Relaxed structures from a DFT study of CH3CH adsorbed on Si-terminated C54-TiSi2(111)

They can include metastable forms and reference structures, such as a clean host or a free molecule. Learned potentials proposed many of the starting structures, and made any amorphous part.

A slab (C2H4Si48Ti24), relaxed in rev-vdW-DF2 with the first 30 atoms held:
78
Lattice="11.8869 0 0 -3.2621 11.4608 0 0 0 22.5" pbc="T T F"
Si 0.07 2.651 6
Si 6.014 2.651 6
Si 2.945 6.471 6
Si 8.889 6.471 6
Si -0.123 10.292 6
Si 5.82 10.292 6
Si 3.042 1.896 6.934
Si 8.986 1.896 6.934
Si -0.026 5.716 6.934
Si 5.917 5.716 6.934
Si 2.849 9.536 6.934
Si 8.792 9.536 6.934
Ti 5.072 0.384 7.256
Ti 11.016 0.384 7.256
Ti 2.004 4.204 7.256
Ti 7.947 4.204 7.256
Ti -1.065 8.024 7.256
Ti 4.879 8.024 7.256
Ti -0.968 3.448 8.19
Ti 4.975 3.448 8.19
Ti 1.907 7.269 8.19
Ti 7.85 7.269 8.19
Ti -1.162 11.089 8.19
Ti 4.782 11.089 8.19
Si 1.062 1.936 8.512
Si 7.005 1.936 8.512
Si 3.937 5.757 8.512
Si 9.88 5.757 8.512
Si 0.868 9.577 8.512
Si 6.812 9.577 8.512
Si 3.792 8.861 9.442
Si 3.991 1.21 9.455
Si 9.942 1.205 9.458
Si 0.935 5.029 9.45
Si 6.879 5.038 9.452
Si -2.14 8.846 9.461
Si 2.917 3.457 9.72
Si 8.868 3.451 9.734
Si -0.142 7.264 9.722
Si 5.775 7.28 9.735
Si 2.725 11.104 9.72
Si 8.672 11.092 9.73
Si -0.06 2.694 10.546
Si 5.902 2.686 10.539
Si 8.787 6.524 10.544
Si -0.254 10.348 10.534
Si 5.703 10.338 10.532
Si 2.849 6.551 10.634
Ti 1.988 1.179 11.124
Ti 7.94 1.178 11.126
Ti -1.056 5.008 11.127
Ti 4.872 4.983 11.092
Ti 1.776 8.842 11.072
Ti 7.74 8.82 11.147
Ti 4.929 0.438 11.891
Ti 10.881 0.437 11.897
Ti 1.866 4.232 11.896
Ti 7.814 4.251 11.9
Ti -1.169 8.063 11.899
Ti 4.697 8.054 12.005
Si 3.828 2.721 12.226
Si 6.723 6.543 12.172
Si 0.869 6.582 12.235
Si 3.621 10.389 12.223
Si 9.773 2.745 12.261
Si -2.311 10.373 12.25
Si 0.223 2.582 12.909
Si 6.157 2.592 12.904
Si 9.041 6.412 12.908
Si 0.027 10.229 12.891
Si 5.941 10.255 12.883
Si 3.201 6.025 13.074
C 4.054 7.339 14.036
H 4.942 6.865 14.489
H 2.382 8.641 14.575
C 3.296 8.219 15.022
H 3.92 9.07 15.344
H 2.999 7.666 15.93

A slab (C2H4Si48Ti24), relaxed in rev-vdW-DF2 with the first 30 atoms held:
78
Lattice="11.8869 0 0 -3.2621 11.4608 0 0 0 22.5" pbc="T T F"
Si 0.07 2.651 6
Si 6.014 2.651 6
Si 2.945 6.471 6
Si 8.889 6.471 6
Si -0.123 10.292 6
Si 5.82 10.292 6
Si 3.042 1.896 6.934
Si 8.986 1.896 6.934
Si -0.026 5.716 6.934
Si 5.917 5.716 6.934
Si 2.849 9.536 6.934
Si 8.792 9.536 6.934
Ti 5.072 0.384 7.256
Ti 11.016 0.384 7.256
Ti 2.004 4.204 7.256
Ti 7.947 4.204 7.256
Ti -1.065 8.024 7.256
Ti 4.879 8.024 7.256
Ti -0.968 3.448 8.19
Ti 4.975 3.448 8.19
Ti 1.907 7.269 8.19
Ti 7.85 7.269 8.19
Ti -1.162 11.089 8.19
Ti 4.782 11.089 8.19
Si 1.062 1.936 8.512
Si 7.005 1.936 8.512
Si 3.937 5.757 8.512
Si 9.88 5.757 8.512
Si 0.868 9.577 8.512
Si 6.812 9.577 8.512
Si 6.868 5.02 9.442
Si 3.998 1.207 9.456
Si 9.943 1.212 9.459
Si 0.94 5.027 9.452
Si -2.144 8.841 9.465
Si 3.8 8.86 9.452
Si 2.921 3.447 9.725
Si 8.865 3.456 9.736
Si -0.155 7.259 9.721
Si 5.779 7.278 9.7
Si 2.732 11.097 9.732
Si 8.672 11.09 9.736
Si -0.038 2.697 10.541
Si 5.902 2.708 10.531
Si 2.828 6.534 10.541
Si -0.237 10.349 10.534
Si 5.699 10.349 10.537
Si 8.723 6.511 10.63
Ti 1.995 1.179 11.133
Ti 7.944 1.191 11.135
Ti -1.058 4.993 11.11
Ti 4.854 4.998 11.084
Ti 1.797 8.825 11.117
Ti 7.733 8.829 11.12
Ti 4.929 0.441 11.897
Ti 10.876 0.45 11.901
Ti 1.873 4.267 11.887
Ti 7.797 4.259 11.932
Ti -1.161 8.101 11.89
Ti 4.745 8.082 11.876
Si 0.783 6.563 12.238
Si 3.817 2.752 12.254
Si 9.768 2.756 12.262
Si 6.7 6.552 12.272
Si -2.335 10.374 12.266
Si 3.622 10.382 12.26
Si 0.212 2.609 12.903
Si 6.149 2.556 12.881
Si 3.129 6.391 12.895
Si 5.963 10.231 12.894
Si 0.008 10.254 12.895
Si 9.375 6.367 12.986
C 7.747 5.823 13.776
H 7.67 4.692 13.903
C 7.332 6.378 15.145
H 7.421 7.474 15.163
H 6.283 6.119 15.363
H 7.96 5.966 15.95

A slab (C2H4Si48Ti24), relaxed in rev-vdW-DF2 with the first 30 atoms held:
78
Lattice="11.8869 0 0 -3.2621 11.4608 0 0 0 22.5" pbc="T T F"
Si 0.07 2.651 6
Si 6.014 2.651 6
Si 2.945 6.471 6
Si 8.889 6.471 6
Si -0.123 10.292 6
Si 5.82 10.292 6
Si 3.042 1.896 6.934
Si 8.986 1.896 6.934
Si -0.026 5.716 6.934
Si 5.917 5.716 6.934
Si 2.849 9.536 6.934
Si 8.792 9.536 6.934
Ti 5.072 0.384 7.256
Ti 11.016 0.384 7.256
Ti 2.004 4.204 7.256
Ti 7.947 4.204 7.256
Ti -1.065 8.024 7.256
Ti 4.879 8.024 7.256
Ti -0.968 3.448 8.19
Ti 4.975 3.448 8.19
Ti 1.907 7.269 8.19
Ti 7.85 7.269 8.19
Ti -1.162 11.089 8.19
Ti 4.782 11.089 8.19
Si 1.062 1.936 8.512
Si 7.005 1.936 8.512
Si 3.937 5.757 8.512
Si 9.88 5.757 8.512
Si 0.868 9.577 8.512
Si 6.812 9.577 8.512
Si -2.151 8.858 9.445
Si 3.999 1.207 9.457
Si 9.935 1.209 9.455
Si 0.934 5.037 9.454
Si 6.877 5.029 9.451
Si 3.801 8.847 9.461
Si 2.924 3.451 9.732
Si 8.859 3.456 9.722
Si -0.164 7.28 9.737
Si 5.799 7.264 9.72
Si 2.729 11.093 9.73
Si 8.669 11.102 9.723
Si -0.041 2.686 10.539
Si 5.886 2.695 10.545
Si 2.838 6.523 10.543
Si -0.237 10.344 10.53
Si 5.689 10.345 10.536
Si 8.796 6.548 10.63
Ti 1.997 1.18 11.124
Ti 7.933 1.178 11.124
Ti -1.075 4.978 11.094
Ti 4.881 5.005 11.12
Ti 1.791 8.819 11.145
Ti 7.721 8.839 11.083
Ti 4.938 0.441 11.896
Ti 10.871 0.437 11.893
Ti 7.816 4.239 11.899
Ti 1.871 4.253 11.898
Ti 4.764 8.067 11.897
Ti -1.234 8.059 11.995
Si 9.771 2.721 12.232
Si 0.771 6.545 12.186
Si 6.781 6.579 12.227
Si -2.321 10.394 12.227
Si 3.829 2.747 12.261
Si 3.631 10.377 12.252
Si 0.212 2.596 12.904
Si 6.169 2.587 12.908
Si 3.094 6.409 12.906
Si 5.97 10.227 12.894
Si 0.002 10.256 12.883
Si 9.084 6.104 13.061
C -1.878 7.373 14.027
H 9.328 8.149 14.413
H -0.337 5.995 14.77
C -0.902 6.884 15.097
H -0.16 7.666 15.332
H -1.417 6.622 16.037

A slab (C2H4Si48Ti24), relaxed in rev-vdW-DF2 with the first 30 atoms held:
78
Lattice="11.8869 0 0 -3.2621 11.4608 0 0 0 22.5" pbc="T T F"
Si 0.07 2.651 6
Si 6.014 2.651 6
Si 2.945 6.471 6
Si 8.889 6.471 6
Si -0.123 10.292 6
Si 5.82 10.292 6
Si 3.042 1.896 6.934
Si 8.986 1.896 6.934
Si -0.026 5.716 6.934
Si 5.917 5.716 6.934
Si 2.849 9.536 6.934
Si 8.792 9.536 6.934
Ti 5.072 0.384 7.256
Ti 11.016 0.384 7.256
Ti 2.004 4.204 7.256
Ti 7.947 4.204 7.256
Ti -1.065 8.024 7.256
Ti 4.879 8.024 7.256
Ti -0.968 3.448 8.19
Ti 4.975 3.448 8.19
Ti 1.907 7.269 8.19
Ti 7.85 7.269 8.19
Ti -1.162 11.089 8.19
Ti 4.782 11.089 8.19
Si 1.062 1.936 8.512
Si 7.005 1.936 8.512
Si 3.937 5.757 8.512
Si 9.88 5.757 8.512
Si 0.868 9.577 8.512
Si 6.812 9.577 8.512
Si 0.946 5.026 9.447
Si 6.87 5.026 9.448
Si 3.999 1.207 9.457
Si 9.935 1.217 9.459
Si -2.146 8.845 9.461
Si 3.802 8.856 9.453
Si 2.922 3.447 9.728
Si 8.856 3.47 9.746
Si -0.156 7.258 9.718
Si 5.78 7.276 9.705
Si 2.732 11.093 9.731
Si 8.671 11.095 9.735
Si -0.032 2.694 10.541
Si 5.903 2.706 10.509
Si 2.83 6.532 10.543
Si -0.238 10.345 10.534
Si 5.694 10.357 10.539
Si 8.747 6.53 10.645
Ti 1.995 1.173 11.128
Ti 7.937 1.196 11.148
Ti -1.055 4.981 11.096
Ti 4.849 4.986 11.091
Ti 1.796 8.823 11.114
Ti 7.721 8.831 11.113
Ti 4.927 0.44 11.892
Ti 10.877 0.444 11.903
Ti 1.866 4.266 11.886
Ti -1.157 8.105 11.887
Ti 4.746 8.08 11.88
Ti 7.829 4.306 11.957
Si 9.786 2.751 12.222
Si 0.786 6.56 12.231
Si 3.792 2.742 12.269
Si 6.667 6.518 12.261
Si -2.339 10.364 12.267
Si 3.624 10.384 12.257
Si 6.12 2.596 12.841
Si 0.223 2.595 12.908
Si 3.13 6.385 12.898
Si 5.969 10.219 12.894
Si 0.007 10.262 12.894
Si 9.488 6.278 12.976
C 7.828 5.945 13.84
H 7.623 6.933 14.292
H 8.027 3.896 14.655
C 7.637 4.887 14.935
H 6.573 4.768 15.191
H 8.18 5.195 15.844
